Relaxed structures from a DFT study of these cases:
- an O vacancy with added NH near the interface of amorphous SiO2 on amorphous InGaZnO4
- an O vacancy near the interface of amorphous SiO2 on amorphous InGaZnO4

They can include metastable forms and reference structures, such as a clean host or a free molecule. Learned potentials proposed many of the starting structures, and made any amorphous part.

A periodic cell (Ga20HIn20NO149Si35Zn20, charge +4, net moment 2 μB), relaxed in HSE06:
246
Lattice="11 0 0 0 11 0 0 0 26.3236" pbc="T T T"
Si 9.317 10.075 0.126
O 7.65 10.046 0.216
O 4.625 10.315 0.235
O 6.663 1.885 0.386
Zn 0.44 5.752 0.499
O 1.614 7.408 0.543
O 9.841 0.559 0.591
Zn 8.705 2.175 0.552
O 1.912 2.378 0.633
O 4.556 3.679 0.584
Ga 6.221 0.147 0.672
O 1.927 10.319 0.752
In 5.352 5.782 0.881
O 9.525 6.002 0.963
O 6.581 7.516 1.128
O 9.976 9.039 1.19
In 0.757 0.838 1.519
In 8.578 7.547 1.808
Zn 2.895 3.622 1.876
Ga 1.077 8.668 1.893
O 9.032 3.216 2.142
O 1.064 4.681 2.147
O 6.164 10.9 2.521
O 4.356 5.466 2.662
Zn 4.821 9.342 2.739
Ga 10.664 3.632 2.826
O 2.865 8.615 2.774
O 6.077 2.978 3.136
O 0.126 7.508 3.103
O 0.767 10.268 3.122
O 0.314 1.955 3.192
O 3.19 2.54 3.489
Zn 7.899 2.563 3.512
Zn 3.645 7.017 3.647
O 8.239 8.562 3.595
Zn 7.74 10.375 3.55
In 4.943 1.413 3.696
Ga 5.601 4.642 3.768
Zn 0.883 5.867 3.814
O 7.122 5.665 3.898
Ga 2.351 10.016 4.075
O 4.089 10.624 4.105
O 5.214 8.096 4.272
O 8.562 0.897 4.361
O 10.417 4.516 4.485
In 10.747 0.629 4.705
In 10.022 8.203 4.725
O 2.459 6.159 4.923
Zn 6.894 7.405 4.919
Ga 2.724 2.206 5.235
In 8.488 5 5.341
O 1.824 0.591 5.374
O 7.39 3.207 5.549
O 4.859 4.638 5.457
O 2.522 8.994 5.616
Zn 4.653 9.192 5.749
O 6.795 10.222 5.705
O 8.636 7.008 5.849
O 10.371 9.898 5.805
O 4.512 1.911 5.859
O 0.168 7.007 6.072
O 2.004 3.577 6.281
Zn 0.014 3.742 6.33
Ga 3.253 5.028 6.27
O 10.336 1.903 6.357
Ga 1.885 7.474 6.419
In 8.263 1.565 6.468
Ga 5.689 3.458 6.681
N 7.522 10.307 6.693
O 6.215 7.76 7.063
In 2.127 10.515 7.233
O 9.501 4.756 7.251
O 4.274 10.145 7.36
O 2.986 6.4 7.454
Ga 10.004 6.594 7.468
Ga 4.637 0.914 7.65
O 6.307 1.737 7.614
O 6.673 4.791 7.676
Zn 10.57 9.445 7.701
O 4.116 3.933 7.908
O 1.489 8.627 8.046
Ga 7.503 8.633 7.971
O 2.875 1.329 8.085
O 9.247 8.156 8.247
H 4.234 8.424 8.255
Ga 2.505 3.075 8.444
Zn 5.744 6.433 8.402
Zn 10.583 1.667 8.453
O 8.657 2.18 8.483
O 0.465 10.973 8.499
Ga 8.042 3.986 8.638
O 0.67 3.312 8.77
O 0.347 6.201 8.764
O 4.293 7.984 9.119
In 2.225 7.058 9.389
Ga 6.818 1.457 9.481
O 7 9.279 9.611
O 5.057 0.679 9.657
Ga 10.823 4.718 9.68
Zn 4.93 4.06 9.817
O 6.713 3.28 9.937
O 8.976 4.968 9.897
In 4.969 9.654 10.189
Zn 1.028 9.843 10.195
O 3.211 3.114 10.263
O 6.252 6.201 10.419
O 3.54 5.782 10.549
O 7.692 0.714 10.885
O 2.963 10.199 10.908
O 10.349 10.498 10.874
In 3.173 1.233 11.094
O 1.41 8.093 11.083
In 8.464 9.698 11.08
Ga 7.949 5.882 11.21
O 0.587 5.061 11.319
O 9.779 2.61 11.441
Zn 2.436 4.412 11.513
Ga 4.852 6.597 11.594
O 8.955 7.357 11.654
Ga 10.589 1.017 11.938
In 7.76 2.646 11.899
O 1.304 1.686 11.995
O 4.854 8.454 12.023
O 5.715 2.487 12.334
In 0.173 6.973 12.361
O 7.556 4.68 12.542
Zn 10.616 3.923 12.636
In 2.711 8.975 12.853
O 7.623 9.499 12.954
O 3.61 1.177 13.134
O 4.609 5.648 13.175
O 9.901 0.098 13.437
O 2.441 4.22 13.447
O 2.269 6.895 13.362
O 5.933 0.134 13.638
Si 5.14 1.552 13.557
O 10.243 5.58 13.64
Zn 8.542 7.872 13.613
Ga 5.811 9.204 13.625
O 10.431 8.448 13.659
O 1.354 10.223 13.759
Zn 7.896 0.214 14.016
O 8.216 2.154 14.041
In 6.085 4.194 14.029
Si 3.118 5.629 13.963
In 1.914 2.114 14.052
O 10.855 2.708 14.117
Si 10.827 9.937 14.163
O 6.617 7.693 14.393
O 4.104 9.22 14.514
O 5.204 2.528 14.809
Si 9.487 2.596 14.993
Si 9.794 5.516 15.205
O 8.672 6.702 15.408
O 9.122 4.085 15.516
O 3.411 5.661 15.529
O 6.421 5.302 15.627
Si 7.019 6.752 15.675
O 10.338 10.045 15.711
O 2.106 2.057 16.005
O 0.076 5.748 16.123
Si 4.061 9.707 16.108
O 9.747 1.578 16.204
O 5.407 10.584 16.268
O 7.886 10.848 16.407
O 2.755 10.554 16.469
Si 9.502 0.046 16.669
O 4.369 3.744 17.076
Si 3.583 5.131 17.069
O 6.652 7.469 17.056
O 4.212 8.467 17.104
Si 2.459 1.017 17.158
Si 6.503 0.205 17.267
O 6.285 1.794 17.429
Si 0.571 5.566 17.649
O 2.082 4.995 17.662
Si 5.261 7.523 17.901
O 3.772 1.419 18.029
Si 4.936 2.541 17.973
O 4.478 6.124 17.98
O 1.238 0.903 18.197
O 9.881 10.792 18.195
O 0.545 7.046 18.295
O 10.553 4.595 18.449
O 6.486 10.522 18.729
Si 10.896 0.742 19.051
O 10.059 2.111 19.232
O 5.732 8.091 19.343
O 5.316 3.127 19.436
O 2.579 8.122 19.629
Si 10.302 3.619 19.713
Si 1.117 7.432 19.742
Si 5.86 9.616 19.916
O 4.334 9.978 20.327
O 3.091 4.121 20.413
O 0.251 0.102 20.476
O 0.138 8.471 20.493
O 0.614 3.563 20.642
O 9.056 4.139 20.637
O 1.265 6.087 20.614
Si 4.659 3.901 20.672
O 5.277 5.386 20.91
Si 3.312 8.857 20.877
Si 1.721 4.621 21.072
Si 0.597 9.786 21.326
O 6.695 9.767 21.287
O 2.164 9.632 21.712
O 4.028 7.693 21.775
O 4.858 3.034 22.025
Si 4.977 6.43 22.101
Si 8.75 3.991 22.209
O 7.441 3.11 22.503
O 6.418 7.001 22.546
O 1.858 4.68 22.68
O 10.809 9.87 22.718
O 6.036 0.867 22.828
Si 6.719 10.409 22.786
O 10.062 3.398 22.942
O 8.872 8.085 22.905
Si 6.031 2.46 22.955
O 8.527 5.433 22.988
O 8.295 10.645 23.122
Si 7.852 6.893 23.227
O 4.306 5.563 23.337
Si 9.42 9.537 23.402
Si 2.867 5.013 23.865
O 6.041 9.497 23.933
O 5.7 2.87 24.503
Si 10.494 3.378 24.49
O 0.649 2.263 24.704
O 2.297 6.269 24.746
O 2.895 3.639 24.77
O 7.614 6.903 24.858
O 9.724 9.555 24.998
O 2.906 0.849 25.122
O 10.829 4.842 25.149
O 2.846 9.03 25.081
Si 2.149 2.304 25.331
O 9.072 3.098 25.278
In 8.668 5.203 25.604
In 6.179 8.37 25.559
Si 2.758 7.508 25.67
Si 3.08 10.422 25.906
Si 5.856 3.193 26.062
O 4.327 7.217 26.09
O 6.797 4.528 26.304

A periodic cell (Ga20HIn20NO149Si35Zn20, charge +4), relaxed in HSE06:
246
Lattice="11 0 0 0 11 0 0 0 26.3236" pbc="T T T"
Si 9.345 10.091 0.124
O 7.681 10.051 0.237
O 4.652 10.3 0.173
O 6.677 1.882 0.378
Zn 8.722 2.178 0.55
Zn 0.443 5.744 0.493
O 9.872 0.57 0.596
O 1.926 2.386 0.636
O 4.569 3.674 0.582
O 1.61 7.407 0.551
Ga 6.226 0.144 0.651
O 1.962 10.324 0.77
In 5.354 5.775 0.879
O 9.529 6.014 0.934
O 6.572 7.518 1.126
O 10.011 9.05 1.185
In 0.789 0.84 1.535
In 8.585 7.567 1.753
Zn 2.901 3.631 1.889
Ga 1.076 8.665 1.908
O 9.04 3.227 2.133
O 1.059 4.684 2.15
O 6.146 10.885 2.493
O 4.332 5.442 2.65
Ga 10.665 3.626 2.832
O 2.858 8.594 2.79
Zn 4.832 9.327 2.795
O 6.069 2.956 3.135
O 0.11 7.51 3.115
O 0.333 1.957 3.201
O 0.781 10.258 3.151
Zn 7.779 10.422 3.441
O 3.188 2.542 3.505
Zn 7.899 2.577 3.5
O 8.222 8.59 3.537
Zn 3.611 6.984 3.643
In 4.936 1.397 3.695
Ga 5.576 4.615 3.759
Zn 0.858 5.863 3.814
O 7.119 5.609 3.851
Ga 2.377 9.99 4.103
O 4.093 10.621 4.103
O 8.589 0.906 4.29
O 5.188 8.043 4.285
O 10.401 4.517 4.487
In 10.748 0.615 4.701
In 9.984 8.202 4.719
Zn 6.916 7.392 4.759
O 2.43 6.137 4.937
Ga 2.716 2.184 5.245
O 1.818 0.562 5.394
In 8.458 4.991 5.352
O 4.857 4.627 5.455
O 7.388 3.173 5.564
O 2.548 8.963 5.645
O 6.871 10.128 5.675
O 8.569 7.019 5.794
O 10.199 9.916 5.824
O 4.51 1.9 5.873
Zn 4.721 8.978 5.908
O 0.127 7.038 6.089
O 10.347 1.902 6.345
O 1.999 3.56 6.294
Zn 0.004 3.741 6.319
Ga 3.253 5.01 6.282
Ga 1.862 7.449 6.425
In 8.283 1.516 6.463
N 7.576 10.351 6.63
Ga 5.693 3.438 6.676
O 6.146 7.8 7.098
O 9.494 4.771 7.241
In 2.145 10.488 7.251
O 4.295 10.133 7.385
O 2.975 6.389 7.46
Ga 9.998 6.588 7.501
O 6.303 1.694 7.639
Ga 4.623 0.912 7.659
O 6.678 4.787 7.663
Zn 10.564 9.425 7.704
O 4.114 3.916 7.903
Ga 7.486 8.705 7.924
O 2.863 1.314 8.094
O 1.47 8.61 8.05
O 9.213 8.142 8.233
H 4.209 8.405 8.298
Zn 10.579 1.656 8.442
Ga 2.493 3.065 8.439
Zn 5.792 6.435 8.42
O 8.662 2.189 8.479
O 0.458 10.957 8.488
Ga 8.039 3.976 8.636
O 0.661 3.301 8.773
O 0.346 6.184 8.775
O 4.258 7.981 9.167
In 2.22 7.043 9.402
Ga 6.793 1.462 9.502
O 6.991 9.328 9.588
O 5.028 0.691 9.696
Ga 10.819 4.698 9.694
Zn 4.907 4.061 9.816
O 6.697 3.291 9.935
O 8.973 4.969 9.892
In 4.96 9.659 10.198
Zn 1.019 9.84 10.202
O 3.193 3.11 10.258
O 6.265 6.229 10.419
O 3.555 5.761 10.553
O 7.689 0.734 10.896
O 2.945 10.195 10.921
O 10.342 10.509 10.869
In 3.171 1.23 11.096
O 1.401 8.087 11.083
In 8.453 9.712 11.068
Ga 7.957 5.892 11.207
O 0.589 5.061 11.325
O 9.783 2.624 11.444
Zn 2.436 4.403 11.52
Ga 4.857 6.601 11.593
O 8.962 7.364 11.652
Ga 10.587 1.026 11.938
In 7.763 2.665 11.9
O 1.302 1.69 12.002
O 4.854 8.458 12.029
O 5.719 2.504 12.345
In 0.167 6.977 12.365
O 7.555 4.695 12.541
Zn 10.624 3.927 12.648
In 2.708 8.979 12.858
O 7.619 9.506 12.943
O 3.613 1.185 13.135
O 4.611 5.657 13.177
O 9.9 0.104 13.437
O 2.269 6.899 13.363
O 2.444 4.223 13.452
O 5.934 0.142 13.639
Si 5.142 1.561 13.562
O 10.241 5.585 13.644
Zn 8.541 7.884 13.61
Ga 5.809 9.212 13.626
O 10.431 8.455 13.665
O 1.353 10.23 13.764
Zn 7.898 0.224 14.005
O 8.219 2.164 14.042
In 6.083 4.2 14.031
Si 3.12 5.635 13.964
In 1.915 2.113 14.056
O 10.857 2.713 14.127
Si 10.826 9.944 14.167
O 6.623 7.707 14.396
O 4.103 9.227 14.517
O 5.204 2.533 14.816
Si 9.486 2.604 14.998
Si 9.794 5.524 15.209
O 8.674 6.712 15.412
O 9.121 4.093 15.521
O 3.413 5.668 15.53
O 6.423 5.311 15.625
Si 7.022 6.761 15.676
O 10.339 10.055 15.714
O 2.11 2.063 16.009
O 0.079 5.754 16.124
Si 4.06 9.714 16.111
O 9.743 1.587 16.21
O 5.405 10.591 16.269
O 7.887 10.852 16.407
O 2.754 10.56 16.475
Si 9.501 0.054 16.671
O 4.373 3.75 17.078
Si 3.585 5.136 17.069
O 6.654 7.475 17.059
O 4.214 8.473 17.105
Si 2.46 1.024 17.163
Si 6.505 0.21 17.266
O 6.287 1.798 17.43
Si 0.575 5.572 17.649
O 2.084 4.997 17.662
Si 5.261 7.528 17.902
O 3.774 1.426 18.033
Si 4.939 2.546 17.974
O 4.478 6.13 17.981
O 1.238 0.915 18.201
O 9.881 10.802 18.198
O 0.556 7.053 18.293
O 10.554 4.606 18.45
O 6.49 10.525 18.727
Si 10.895 0.754 19.054
O 10.057 2.122 19.238
O 5.734 8.095 19.345
O 5.321 3.132 19.436
O 2.59 8.129 19.629
Si 10.303 3.631 19.716
Si 1.128 7.439 19.74
Si 5.868 9.619 19.914
O 4.344 9.985 20.331
O 3.094 4.121 20.41
O 0.251 0.111 20.478
O 0.148 8.479 20.487
O 0.615 3.572 20.642
O 9.059 4.158 20.642
O 1.275 6.095 20.614
Si 4.661 3.905 20.671
O 5.274 5.392 20.91
Si 3.32 8.864 20.877
Si 1.726 4.627 21.07
Si 0.604 9.794 21.322
O 6.709 9.769 21.282
O 2.172 9.643 21.708
O 4.033 7.701 21.779
O 4.861 3.038 22.024
Si 4.979 6.435 22.102
Si 8.754 3.999 22.213
O 7.444 3.119 22.501
O 6.425 7.002 22.54
O 1.865 4.684 22.678
O 10.819 9.869 22.716
O 6.047 0.87 22.819
Si 6.733 10.412 22.779
O 10.068 3.401 22.939
O 8.878 8.088 22.913
Si 6.037 2.462 22.951
O 8.53 5.437 23.01
O 8.308 10.652 23.115
Si 7.851 6.902 23.235
O 4.308 5.572 23.341
Si 9.43 9.542 23.401
Si 2.87 5.017 23.866
O 6.062 9.498 23.926
O 5.706 2.867 24.5
Si 10.502 3.374 24.487
O 0.658 2.263 24.704
O 2.291 6.268 24.749
O 2.901 3.642 24.77
O 7.604 6.915 24.864
O 9.74 9.57 24.995
O 2.908 0.85 25.121
O 10.836 4.838 25.144
O 2.833 9.027 25.08
Si 2.157 2.308 25.333
O 9.078 3.093 25.269
In 8.67 5.201 25.582
In 6.149 8.374 25.558
Si 2.749 7.507 25.674
Si 3.089 10.421 25.898
Si 5.868 3.191 26.058
O 4.318 7.212 26.092
O 6.805 4.529 26.297

A periodic cell (Ga20HIn20NO149Si35Zn20, charge +3, net moment 1 μB), relaxed in HSE06:
246
Lattice="11 0 0 0 11 0 0 0 26.3236" pbc="T T T"
O 4.833 10.383 0.01
Si 9.375 10.096 0.137
O 7.716 10.098 0.163
O 6.747 1.965 0.404
Zn 0.367 5.763 0.544
O 1.453 7.496 0.491
O 9.945 0.564 0.594
Zn 8.814 2.193 0.568
O 1.899 2.497 0.627
O 4.573 3.687 0.58
Ga 6.34 0.224 0.692
In 5.29 5.843 0.884
O 9.424 6.081 0.896
O 2.286 10.553 0.895
O 9.957 9.033 1.224
O 6.409 7.731 1.299
In 0.878 0.848 1.551
Zn 2.921 3.655 1.913
In 8.531 7.553 1.898
Ga 0.829 8.523 2.011
O 9.058 3.231 2.161
O 1.024 4.733 2.182
O 6.283 10.889 2.505
O 4.326 5.379 2.651
Zn 5.342 9.08 2.744
O 2.529 8.327 2.839
Ga 10.689 3.607 2.864
O 10.792 7.371 3.121
O 0.74 10.213 3.098
O 0.389 1.954 3.21
O 6.06 2.865 3.17
O 3.215 2.483 3.461
Zn 7.897 2.509 3.489
Zn 3.573 6.926 3.642
In 4.919 1.261 3.689
O 8.116 8.533 3.667
Ga 5.578 4.54 3.76
Zn 7.73 10.389 3.766
O 7.095 5.573 3.921
Zn 0.782 5.868 3.908
O 4.138 10.393 3.859
Ga 2.394 9.835 3.966
O 8.679 0.919 4.303
O 5.157 7.917 4.287
O 10.403 4.447 4.537
In 10.795 0.591 4.698
In 9.893 8.18 4.812
O 2.405 6.081 4.951
Zn 6.815 7.272 5.041
Ga 2.715 2.163 5.198
O 1.869 0.525 5.322
In 8.47 4.894 5.362
O 4.835 4.562 5.451
O 7.384 3.11 5.605
O 2.553 8.954 5.616
O 6.66 10.227 5.581
O 4.485 1.8 5.819
Zn 4.761 9.171 5.753
O 10.363 9.876 5.818
O 8.594 6.898 5.893
O 0.134 6.998 6.081
O 1.995 3.508 6.281
Ga 3.237 4.973 6.29
O 10.346 1.841 6.379
Zn 0 3.676 6.375
Ga 1.869 7.445 6.408
In 8.262 1.408 6.474
N 7.467 10.393 6.626
Ga 5.705 3.42 6.686
O 6.188 7.767 7.031
In 2.123 10.472 7.186
O 9.49 4.717 7.287
O 4.268 10.11 7.386
O 2.918 6.343 7.466
Ga 9.939 6.586 7.476
Ga 4.604 0.888 7.613
O 6.215 1.771 7.674
O 6.665 4.787 7.678
Zn 10.56 9.419 7.721
Ga 7.458 8.829 7.819
O 4.09 3.894 7.883
O 1.477 8.605 8.044
O 2.851 1.282 8.095
O 9.174 8.184 8.2
H 4.215 8.363 8.235
Zn 10.551 1.631 8.444
Ga 2.478 3.032 8.417
Zn 5.852 6.475 8.425
O 8.622 2.148 8.489
O 0.468 10.949 8.495
Ga 8.04 3.953 8.617
O 0.646 3.296 8.751
O 0.284 6.219 8.784
O 4.276 7.939 9.107
In 2.202 7.028 9.377
Ga 6.76 1.466 9.498
O 6.957 9.297 9.553
O 5.008 0.674 9.723
Ga 10.802 4.702 9.662
Zn 4.893 4.065 9.766
O 6.683 3.297 9.949
O 8.957 4.926 9.912
In 4.933 9.633 10.142
O 3.182 3.1 10.241
Zn 1.021 9.827 10.162
O 6.271 6.239 10.426
O 3.549 5.758 10.542
O 7.672 0.73 10.889
O 2.933 10.171 10.91
O 10.331 10.47 10.865
In 8.426 9.697 10.994
In 3.183 1.209 11.058
O 1.395 8.075 11.071
Ga 7.955 5.881 11.2
O 0.583 5.049 11.301
O 9.788 2.595 11.437
Zn 2.431 4.395 11.495
Ga 4.85 6.593 11.581
O 8.972 7.347 11.643
Ga 10.586 0.993 11.915
In 7.766 2.68 11.864
O 1.304 1.649 11.985
O 4.836 8.45 12.012
In 0.149 6.971 12.337
O 5.734 2.521 12.368
O 7.566 4.696 12.549
Zn 10.629 3.914 12.621
In 2.696 8.97 12.828
O 7.602 9.496 12.882
O 3.619 1.184 13.108
O 4.607 5.654 13.172
O 9.908 0.094 13.436
O 2.442 4.215 13.433
O 2.261 6.893 13.354
O 5.938 0.142 13.631
Si 5.14 1.56 13.561
O 10.254 5.572 13.632
Zn 8.531 7.894 13.579
Ga 5.796 9.216 13.591
O 10.423 8.442 13.674
O 1.353 10.21 13.778
Zn 7.907 0.225 13.9
Si 3.112 5.628 13.948
In 1.915 2.099 14.025
O 8.221 2.159 14.017
In 6.078 4.186 14.014
O 10.862 2.716 14.113
Si 10.824 9.931 14.173
O 6.623 7.733 14.393
O 4.094 9.248 14.5
O 5.185 2.525 14.823
Si 9.485 2.603 14.973
Si 9.786 5.518 15.188
O 8.665 6.703 15.389
O 9.111 4.089 15.501
O 3.393 5.664 15.52
O 6.4 5.322 15.6
Si 7.015 6.764 15.657
O 10.332 10.057 15.722
O 2.109 2.063 15.983
O 0.058 5.748 16.124
Si 4.054 9.736 16.09
O 9.742 1.597 16.195
O 5.386 10.631 16.255
O 7.879 10.865 16.409
O 2.742 10.565 16.486
Si 9.489 0.07 16.662
O 4.366 3.77 17.09
Si 3.572 5.152 17.062
O 6.657 7.466 17.052
O 4.228 8.493 17.08
Si 6.497 0.236 17.245
Si 2.448 1.039 17.153
O 6.279 1.824 17.428
Si 0.565 5.592 17.645
O 2.071 5.006 17.661
Si 5.262 7.546 17.887
O 3.759 1.442 18.027
Si 4.928 2.559 17.977
O 4.458 6.158 17.97
O 1.22 0.964 18.194
O 9.865 10.853 18.198
O 0.569 7.088 18.258
O 10.54 4.655 18.48
O 6.485 10.549 18.703
Si 10.878 0.803 19.053
O 10.047 2.175 19.271
O 5.732 8.123 19.329
O 5.307 3.128 19.448
O 2.599 8.196 19.587
Si 1.151 7.479 19.699
Si 10.283 3.688 19.752
Si 5.882 9.649 19.9
O 4.365 10.024 20.337
O 3.073 4.075 20.435
O 0.235 0.139 20.47
O 0.157 8.501 20.456
O 1.332 6.13 20.558
O 0.589 3.634 20.682
Si 4.646 3.897 20.686
O 9.048 4.24 20.684
O 5.225 5.401 20.894
Si 3.323 8.908 20.854
Si 1.731 4.668 21.076
O 6.754 9.828 21.245
Si 0.597 9.815 21.303
O 4.022 7.731 21.744
O 2.169 9.681 21.681
O 4.879 3.051 22.046
Si 4.97 6.469 22.075
Si 8.742 4.061 22.258
O 6.439 7.017 22.445
O 7.458 3.139 22.509
O 1.869 4.79 22.678
O 10.814 9.858 22.696
Si 6.755 10.422 22.766
O 6.077 0.886 22.851
Si 6.055 2.48 22.977
O 10.073 3.487 22.962
O 8.876 8.086 22.982
O 8.465 5.466 23.128
O 8.324 10.652 23.149
O 4.321 5.644 23.345
Si 7.777 6.963 23.291
Si 9.449 9.544 23.435
O 6.074 9.431 23.827
Si 2.862 5.144 23.875
O 5.746 2.907 24.521
Si 10.522 3.443 24.507
O 0.7 2.347 24.675
O 2.287 6.43 24.698
O 2.897 3.786 24.794
O 7.452 6.99 24.904
O 9.819 9.578 25.015
O 2.995 0.994 25.105
O 2.83 9.166 25.134
O 10.834 4.909 25.16
Si 2.187 2.42 25.341
O 9.103 3.136 25.289
In 8.627 5.252 25.542
In 6.058 8.525 25.607
Si 2.672 7.636 25.702
Si 3.212 10.571 25.904
Si 5.891 3.241 26.083
O 4.234 7.308 26.167
O 6.773 4.624 26.317

A periodic cell (Ga20HIn20NO149Si35Zn20, charge +2), relaxed in HSE06:
246
Lattice="11 0 0 0 11 0 0 0 26.3236" pbc="T T T"
O 6.742 4.563 0.037
Si 9.264 10.149 0.084
O 7.599 10.078 0.187
O 6.58 1.92 0.338
O 4.442 10.414 0.384
Zn 0.505 5.788 0.461
O 9.756 0.635 0.55
Zn 8.597 2.226 0.597
O 1.829 2.42 0.64
O 4.483 3.772 0.608
O 1.598 7.475 0.596
Ga 6.137 0.183 0.665
O 1.744 10.388 0.757
In 5.333 5.833 0.978
O 9.626 6.069 1.042
O 6.778 7.403 1.066
O 10.005 9.118 1.105
In 0.618 0.95 1.567
Zn 2.823 3.613 1.925
In 8.732 7.63 1.915
Ga 0.919 8.791 1.892
O 9.009 3.387 2.067
O 1.087 4.808 2.133
O 6.042 10.976 2.461
Zn 4.49 9.653 2.557
Ga 10.605 3.839 2.816
O 4.371 5.681 2.765
O 2.626 8.749 2.824
O 6.077 3.136 3.141
O 0.355 2.193 3.183
O 10.902 7.662 3.166
O 0.537 10.434 3.171
O 3.326 2.72 3.549
Zn 7.916 2.829 3.558
O 8.194 8.719 3.582
Zn 3.572 7.231 3.715
Zn 7.524 10.547 3.717
Zn 0.806 6.03 3.782
In 5.113 1.494 3.924
Ga 5.52 4.721 3.854
O 3.791 10.874 3.966
O 8.624 1.099 4.105
O 7.057 5.764 4.066
O 5.092 8.419 4.14
Ga 2.125 10.166 4.123
O 10.316 4.786 4.418
Zn 6.768 7.636 4.553
In 10.62 0.878 4.683
O 2.338 6.348 4.935
In 9.87 8.276 4.9
O 6.352 0.208 5.186
Ga 2.64 2.308 5.185
O 1.649 0.757 5.413
Zn 4.897 9.888 5.431
O 4.791 4.754 5.542
O 7.258 3.271 5.656
O 2.019 9.177 5.652
In 8.079 5.251 5.808
O 9.802 10.121 5.86
O 4.35 2.026 5.98
O 8.249 7.424 6.004
Zn 10.881 3.941 6.126
O 10.096 2.162 6.233
O 1.905 3.694 6.218
Ga 3.126 5.131 6.216
In 7.942 1.33 6.327
O 0.019 7.193 6.299
Ga 1.794 7.618 6.548
Ga 5.57 3.487 6.752
N 8.743 10.347 6.889
O 6.049 7.984 7.147
O 4.254 10.168 7.231
O 9.511 4.968 7.31
In 2.054 10.556 7.275
O 2.917 6.462 7.435
H 5.333 8.585 7.422
Ga 7.77 8.731 7.503
Ga 4.627 0.906 7.67
O 6.222 1.801 7.707
O 6.735 4.947 7.676
Ga 10.201 6.669 7.874
O 4.091 3.964 7.979
Zn 10.504 1.867 8.151
O 2.91 1.282 8.255
O 1.642 8.688 8.302
O 0.472 0.231 8.401
Zn 9.962 10.117 8.425
O 8.572 2.187 8.465
Ga 2.516 3.054 8.489
Zn 5.844 6.547 8.572
O 9.216 8.056 8.591
Ga 8.039 3.972 8.666
O 0.706 3.313 8.754
O 0.514 6.137 9.023
O 7.079 9.424 9.255
Ga 6.897 1.437 9.533
In 2.467 6.996 9.452
O 4.492 7.674 9.502
O 5.144 0.599 9.717
Ga 10.923 4.579 9.83
Zn 4.893 3.993 9.885
O 6.709 3.321 9.951
O 9.067 4.853 9.951
In 5.06 9.544 10.05
Zn 1.153 9.57 10.08
O 3.196 3.005 10.307
O 6.516 6.335 10.516
O 10.263 10.194 10.461
O 3.706 5.544 10.6
In 8.524 8.966 10.695
O 3.012 10.045 10.823
In 3.205 1.071 10.927
O 7.84 0.791 10.988
O 1.539 7.953 11.191
O 9.929 2.569 11.34
Ga 8.083 5.76 11.281
O 0.746 4.885 11.427
Ga 10.518 0.816 11.515
Ga 4.938 6.666 11.459
Zn 2.622 4.273 11.653
O 9.183 7.168 11.667
O 1.282 1.265 11.841
In 7.88 2.745 11.864
O 4.883 8.469 12.068
O 5.787 2.503 12.334
In 0.364 6.78 12.458
O 7.591 9.237 12.543
O 7.625 4.656 12.643
Zn 10.889 3.681 12.709
In 2.806 8.934 12.809
Zn 7.947 0.144 13.008
O 3.689 1.069 12.999
O 9.974 10.874 13.06
O 4.698 5.757 13.163
O 6.026 0.056 13.499
Si 5.205 1.481 13.489
O 2.566 4.262 13.531
O 2.325 6.938 13.491
O 10.34 5.381 13.629
Zn 8.62 7.87 13.594
O 10.526 8.318 13.645
Ga 5.87 9.164 13.574
O 1.384 10.185 13.845
O 8.321 1.943 13.861
In 1.804 1.381 13.95
In 6 4.15 13.989
Si 3.228 5.666 13.988
Si 10.801 9.852 14.04
O 10.94 2.435 14.144
O 6.822 7.869 14.55
O 4.167 9.224 14.527
O 5.278 2.403 14.785
Si 9.49 2.395 14.901
Si 9.822 5.325 15.16
O 9.118 3.898 15.399
O 8.752 6.552 15.374
O 6.411 5.335 15.526
O 10.165 10.018 15.515
O 3.527 5.738 15.566
Si 7.122 6.722 15.691
O 2.278 1.831 15.818
O 0.085 5.531 16.119
Si 4.155 9.654 16.123
O 9.649 1.47 16.2
O 5.409 10.648 16.297
O 2.807 10.392 16.59
Si 9.453 10.935 16.647
O 7.874 10.677 16.733
O 4.424 3.741 17.037
Si 2.558 0.937 17.099
Si 3.656 5.143 17.069
O 4.418 8.397 17.076
O 6.818 7.298 17.164
Si 6.482 0.203 17.363
O 6.347 1.812 17.491
Si 0.597 5.428 17.635
O 2.151 4.989 17.664
Si 5.397 7.447 17.939
O 3.832 1.406 17.987
Si 4.97 2.548 17.957
O 4.549 6.083 18.047
O 1.327 0.997 18.128
O 10.117 10.628 18.074
O 0.44 6.911 18.276
O 10.653 4.403 18.455
O 6.294 10.588 18.851
Si 0.018 0.641 18.956
O 10.104 1.941 19.233
O 5.25 3.149 19.44
O 5.783 8.071 19.39
O 2.45 7.978 19.636
Si 10.345 3.447 19.718
Si 0.967 7.327 19.73
Si 5.734 9.594 19.976
O 4.172 9.847 20.324
O 0.43 10.99 20.361
O 3.061 4.226 20.475
O 0.004 8.397 20.464
O 9.038 3.937 20.56
O 1.055 6 20.638
O 0.621 3.44 20.714
Si 4.62 3.907 20.693
Si 3.192 8.701 20.881
O 5.334 5.341 20.984
Si 1.646 4.595 21.13
Si 0.535 9.695 21.287
O 6.5 9.783 21.386
O 3.95 7.569 21.765
O 2.053 9.413 21.778
O 4.777 3 22.024
Si 8.684 3.974 22.128
Si 4.956 6.38 22.156
O 7.362 3.131 22.503
O 8.486 5.508 22.633
O 10.684 9.94 22.618
O 1.793 4.736 22.733
O 6.334 7.046 22.655
O 8.783 8.146 22.86
Si 6.605 10.438 22.867
O 5.934 0.899 22.954
Si 5.954 2.5 22.995
O 9.969 3.441 22.954
O 8.194 10.696 23.105
Si 7.848 6.875 23.153
O 4.273 5.52 23.381
Si 9.328 9.593 23.358
Si 2.822 5.026 23.919
O 5.99 9.539 24.062
O 5.617 2.988 24.514
Si 10.404 3.434 24.5
O 0.557 2.31 24.704
O 2.826 3.639 24.787
O 2.317 6.285 24.84
O 7.719 6.81 24.791
O 9.658 9.626 24.947
O 2.79 0.868 25.124
O 10.773 4.891 25.149
O 2.788 9.069 25.135
Si 2.049 2.327 25.346
O 8.998 3.16 25.307
In 6.335 8.294 25.571
In 8.646 5.218 25.817
Si 2.765 7.557 25.75
Si 2.948 10.471 25.961
Si 5.776 3.259 26.089
O 4.343 7.301 26.171
